Relaxed structures: Fm-3m NaCl(100) on I-42d CuAlS2(110)

8 cells of NaCl(100) on 3 of CuAlS2(110), with [01-1] along [1-10]; the film is strained by −0.2% and −4.9% in the plane and +1.2% along its normal. The learned potential PET-MAD placed the film on the substrate, for up to three pairs of terminations. DFT then relaxed up to 6 Å on each side of the interface, with the rest of the substrate held and the rest of the film rigid, and the same atoms of each slab alone.

The interface (30 Al, 56 Cl, 30 Cu, 56 Na and 60 S atoms), relaxed in r2SCAN+rVV10:
232
Lattice="4.3384 6.0726 0 -14.9192 6.0726 0 0 0 50.4" pbc="T T F"
S -7.417 5.329 6.687
S -0.998 5.329 6.687
S -9.498 11.401 6.687
S -3.199 2.352 7.06
S -11.699 8.424 7.06
S -5.279 8.424 7.06
Al -7.75 3.421 7.609
Al -1.33 3.421 7.609
Cu -12.054 6.247 7.598
Cu -5.635 6.247 7.598
Cu 0.784 6.247 7.598
Al -9.831 9.493 7.609
Cu -8.305 5.835 8.708
Cu -1.885 5.835 8.708
Cu -10.386 11.908 8.708
S 0.036 2.184 8.869
Al -4.29 3.019 8.89
Al 2.129 3.019 8.89
S -8.464 8.257 8.869
S -2.045 8.257 8.869
Al -6.371 9.092 8.89
S -10.584 5.283 8.96
S -4.165 5.283 8.96
S 2.254 5.283 8.96
Cu -1.04 3.022 10.715
Cu -9.54 9.095 10.715
Cu -3.121 9.095 10.715
S -3.208 2.269 10.755
S -7.402 5.323 10.784
S -0.983 5.323 10.784
Al -11.686 6.083 10.756
Al -5.267 6.083 10.756
Al 1.153 6.083 10.756
S -11.708 8.342 10.755
S -5.289 8.342 10.755
S -9.483 11.396 10.784
Al 0 0 12.628
Cu -4.25 3.036 12.628
Cu 2.169 3.036 12.628
S -10.633 5.333 12.603
S -4.214 5.333 12.603
S 2.205 5.333 12.603
Al -8.5 6.073 12.628
Al -2.081 6.073 12.628
Cu -6.331 9.109 12.628
S 0.008 2.257 12.652
S -8.492 8.33 12.652
S -2.073 8.33 12.652
S -3.173 2.297 14.518
Al -7.46 3.036 14.493
Al -1.04 3.036 14.493
S -7.452 5.293 14.469
S -1.033 5.293 14.469
Cu -11.71 6.073 14.493
Cu -5.29 6.073 14.493
Cu 1.129 6.073 14.493
S -11.673 8.37 14.518
S -5.254 8.37 14.518
Al -9.54 9.109 14.493
S -9.533 11.366 14.469
S 0.036 2.297 16.335
S -8.464 8.37 16.335
S -2.044 8.37 16.335
Cu 0 0 16.359
Al -4.25 3.036 16.359
Al 2.169 3.036 16.359
S -10.661 5.293 16.384
S -4.242 5.293 16.384
S 2.177 5.294 16.384
Cu -8.5 6.073 16.359
Cu -2.081 6.073 16.359
Al -6.331 9.109 16.359
S -3.202 2.257 18.2
Cu -7.46 3.036 18.225
Cu -1.04 3.036 18.225
S -7.423 5.333 18.25
S -1.004 5.333 18.25
Al -11.71 6.073 18.225
Al -5.29 6.073 18.225
Al 1.129 6.073 18.225
S -11.702 8.33 18.2
S -5.283 8.33 18.2
Cu -9.54 9.109 18.225
S -9.504 11.406 18.25
S -4.177 5.287 20.04
Cu 2.135 3.048 20.078
S -10.64 5.34 20.069
S 2.201 5.347 20.093
Al -14.913 6.072 20.097
Al -8.514 6.09 20.064
Al -2.052 6.051 20.107
S -8.512 8.344 20.106
S -2.046 8.313 20.089
Cu -6.367 9.128 20.058
S -0.029 2.263 20.151
Cu -4.204 2.98 20.176
S -7.395 5.293 21.849
S -0.943 5.276 21.943
Cu -5.211 6.052 21.91
S -5.278 8.347 21.919
Al -3.167 9.117 21.874
S -9.474 11.364 21.922
Al -1.04 3.006 22.049
Cu -11.603 6.046 22.045
S -11.691 8.348 21.953
Al -9.564 9.101 21.963
Cu 1.286 6.02 22.111
S -3.195 2.28 22.156
Cu -8.854 6.131 23.294
Cu -2.465 6.172 23.274
Cu 3.957 6.176 23.332
Al -4.489 3.273 23.739
Al -6.388 9.176 23.675
Al 2.145 3.062 23.76
S -8.466 8.313 23.774
S -2.184 8.384 23.75
S 0.018 2.269 23.911
S -4.422 5.434 23.93
S -10.733 5.258 23.993
S 2.124 5.237 24.097
Cl -11.601 8.162 25.482
Cl -5.614 8.419 25.79
Cl -4.204 2.837 26.045
Na 0.459 6.24 26.232
Na -2.833 8.78 26.437
Na -8.364 8.062 26.52
Na -4.978 5.732 26.566
Na -1.676 3.509 26.681
Na -10.459 4.987 26.658
Na -11.514 10.551 26.716
Cl -7.736 5.395 26.782
Na -13.795 7.274 26.774
Cl -2.27 6.155 26.869
Cl -8.802 10.702 26.92
Cl -1.441 0.92 27.125
Cl 0.846 3.83 27.171
Cl -10.397 5 29.527
Na -7.708 5.373 29.533
Cl -5.041 5.763 29.496
Cl -8.233 8.024 29.504
Cl -2.897 8.806 29.499
Na -2.32 6.136 29.581
Na -8.766 10.699 29.627
Na -1.365 0.831 29.73
Na -4.532 3.075 29.702
Cl -1.91 3.503 29.703
Cl -13.543 7.266 29.689
Na -5.552 8.406 29.721
Cl -11.4 10.275 29.689
Na 0.792 3.892 29.756
Cl 0.297 6.552 29.752
Na -10.919 7.668 29.787
Cl -1.35 0.826 32.471
Cl -4.537 3.104 32.471
Na -1.859 3.483 32.471
Cl 0.82 3.863 32.471
Na -10.403 5.001 32.471
Cl -7.725 5.381 32.471
Na -5.046 5.76 32.471
Cl -2.368 6.14 32.471
Na 0.31 6.519 32.471
Na -13.591 7.278 32.471
Cl -10.912 7.658 32.471
Na -8.234 8.037 32.471
Cl -5.556 8.417 32.471
Na -2.877 8.796 32.471
Na -11.421 10.315 32.471
Cl -8.743 10.694 32.471
Na -1.35 0.826 35.279
Na -4.537 3.104 35.279
Cl -1.859 3.483 35.279
Na 0.82 3.863 35.279
Cl -10.403 5.001 35.279
Na -7.725 5.381 35.279
Cl -5.046 5.76 35.279
Na -2.368 6.14 35.279
Cl 0.31 6.519 35.279
Cl -13.591 7.278 35.279
Na -10.912 7.658 35.279
Cl -8.234 8.037 35.279
Na -5.556 8.417 35.279
Cl -2.877 8.796 35.279
Cl -11.421 10.315 35.279
Na -8.743 10.694 35.279
Cl -1.35 0.826 38.087
Cl -4.537 3.104 38.087
Na -1.859 3.483 38.087
Cl 0.82 3.863 38.087
Na -10.403 5.001 38.087
Cl -7.725 5.381 38.087
Na -5.046 5.76 38.087
Cl -2.368 6.14 38.087
Na 0.31 6.519 38.087
Na -13.591 7.278 38.087
Cl -10.912 7.658 38.087
Na -8.234 8.037 38.087
Cl -5.556 8.417 38.087
Na -2.877 8.796 38.087
Na -11.421 10.315 38.087
Cl -8.743 10.694 38.087
Na -1.339 0.834 40.912
Na -4.526 3.111 40.912
Cl -1.853 3.486 40.881
Na 0.83 3.87 40.912
Cl -10.397 5.004 40.881
Na -7.714 5.388 40.912
Cl -5.041 5.763 40.881
Na -2.357 6.147 40.912
Cl 0.316 6.522 40.881
Cl -13.585 7.282 40.881
Na -10.901 7.665 40.912
Cl -8.228 8.041 40.881
Na -5.545 8.424 40.912
Cl -2.871 8.8 40.881
Cl -11.416 10.318 40.881
Na -8.732 10.701 40.912
Na -1.855 3.487 43.643
Na -10.399 5.005 43.643
Na -5.042 5.764 43.643
Na 0.314 6.523 43.643
Na -13.587 7.282 43.643
Na -8.23 8.041 43.643
Na -2.873 8.8 43.643
Na -11.417 10.318 43.643
Cl -1.346 0.829 43.758
Cl -4.533 3.106 43.758
Cl 0.823 3.865 43.758
Cl -7.721 5.383 43.758
Cl -2.364 6.142 43.758
Cl -10.908 7.66 43.758
Cl -5.552 8.419 43.758
Cl -8.739 10.696 43.758

The strained slab of Fm-3m NaCl(100) alone (56 Cl and 56 Na atoms), relaxed in r2SCAN+rVV10:
112
Lattice="4.3384 6.0726 0 -14.9192 6.0726 0 0 0 30.24" pbc="T T F"
Cl -1.327 0.805 6.643
Cl -4.515 3.084 6.65
Cl 0.842 3.841 6.649
Cl -7.701 5.36 6.648
Cl -2.344 6.117 6.647
Cl -10.889 7.636 6.646
Cl -8.72 10.672 6.646
Cl -5.533 8.392 6.651
Na -1.836 3.46 6.761
Na -10.38 4.979 6.765
Na -5.023 5.74 6.764
Na 0.333 6.5 6.767
Na -13.568 7.259 6.759
Na -8.212 8.017 6.765
Na -2.854 8.777 6.766
Na -11.398 10.292 6.76
Na -1.327 0.803 9.48
Na -4.515 3.083 9.479
Cl -1.837 3.459 9.517
Na 0.841 3.84 9.472
Cl -10.383 4.978 9.518
Na -7.704 5.354 9.478
Cl -5.025 5.737 9.516
Na -2.345 6.114 9.477
Cl 0.333 6.496 9.518
Cl -13.569 7.254 9.515
Na -10.892 7.636 9.478
Cl -8.213 8.013 9.518
Na -5.534 8.393 9.485
Cl -2.855 8.771 9.518
Cl -11.401 10.29 9.514
Na -8.723 10.67 9.478
Cl -1.331 0.803 12.31
Cl -4.519 3.08 12.31
Na -1.84 3.459 12.31
Cl 0.838 3.839 12.31
Na -10.384 4.978 12.31
Cl -7.706 5.357 12.31
Na -5.028 5.737 12.31
Cl -2.349 6.116 12.31
Na 0.329 6.496 12.31
Na -13.572 7.255 12.31
Cl -10.894 7.634 12.31
Na -8.215 8.014 12.31
Cl -5.537 8.393 12.31
Na -2.858 8.773 12.31
Na -11.403 10.291 12.31
Cl -8.724 10.671 12.31
Na -1.331 0.803 15.118
Na -4.519 3.08 15.118
Cl -1.84 3.459 15.118
Na 0.838 3.839 15.118
Cl -10.384 4.978 15.118
Na -7.706 5.357 15.118
Cl -5.028 5.737 15.118
Na -2.349 6.116 15.118
Cl 0.329 6.496 15.118
Cl -13.572 7.255 15.118
Na -10.894 7.634 15.118
Cl -8.215 8.014 15.118
Na -5.537 8.393 15.118
Cl -2.858 8.773 15.118
Cl -11.403 10.291 15.118
Na -8.724 10.671 15.118
Cl -1.331 0.803 17.926
Cl -4.519 3.08 17.926
Na -1.84 3.459 17.926
Cl 0.838 3.839 17.926
Na -10.384 4.978 17.926
Cl -7.706 5.357 17.926
Na -5.028 5.737 17.926
Cl -2.349 6.116 17.926
Na 0.329 6.496 17.926
Na -13.572 7.255 17.926
Cl -10.894 7.634 17.926
Na -8.215 8.014 17.926
Cl -5.537 8.393 17.926
Na -2.858 8.773 17.926
Na -11.403 10.291 17.926
Cl -8.724 10.671 17.926
Cl -1.834 3.463 20.72
Cl -10.379 4.981 20.72
Cl -5.022 5.74 20.72
Cl 0.335 6.499 20.72
Cl -13.566 7.258 20.72
Cl -8.21 8.017 20.72
Cl -2.853 8.776 20.72
Cl -11.397 10.294 20.72
Na -1.32 0.81 20.751
Na -4.508 3.087 20.751
Na 0.849 3.846 20.751
Na -7.695 5.364 20.751
Na -2.338 6.123 20.751
Na -10.883 7.642 20.751
Na -5.526 8.401 20.751
Na -8.713 10.678 20.751
Na -1.836 3.463 23.482
Na -10.38 4.981 23.482
Na -5.024 5.74 23.482
Na 0.333 6.499 23.482
Na -13.568 7.258 23.482
Na -8.211 8.017 23.482
Na -2.854 8.777 23.482
Na -11.399 10.295 23.482
Cl -1.327 0.805 23.597
Cl -4.515 3.082 23.597
Cl 0.842 3.841 23.597
Cl -7.702 5.359 23.597
Cl -2.345 6.118 23.597
Cl -10.89 7.636 23.597
Cl -5.533 8.396 23.597
Cl -8.72 10.673 23.597
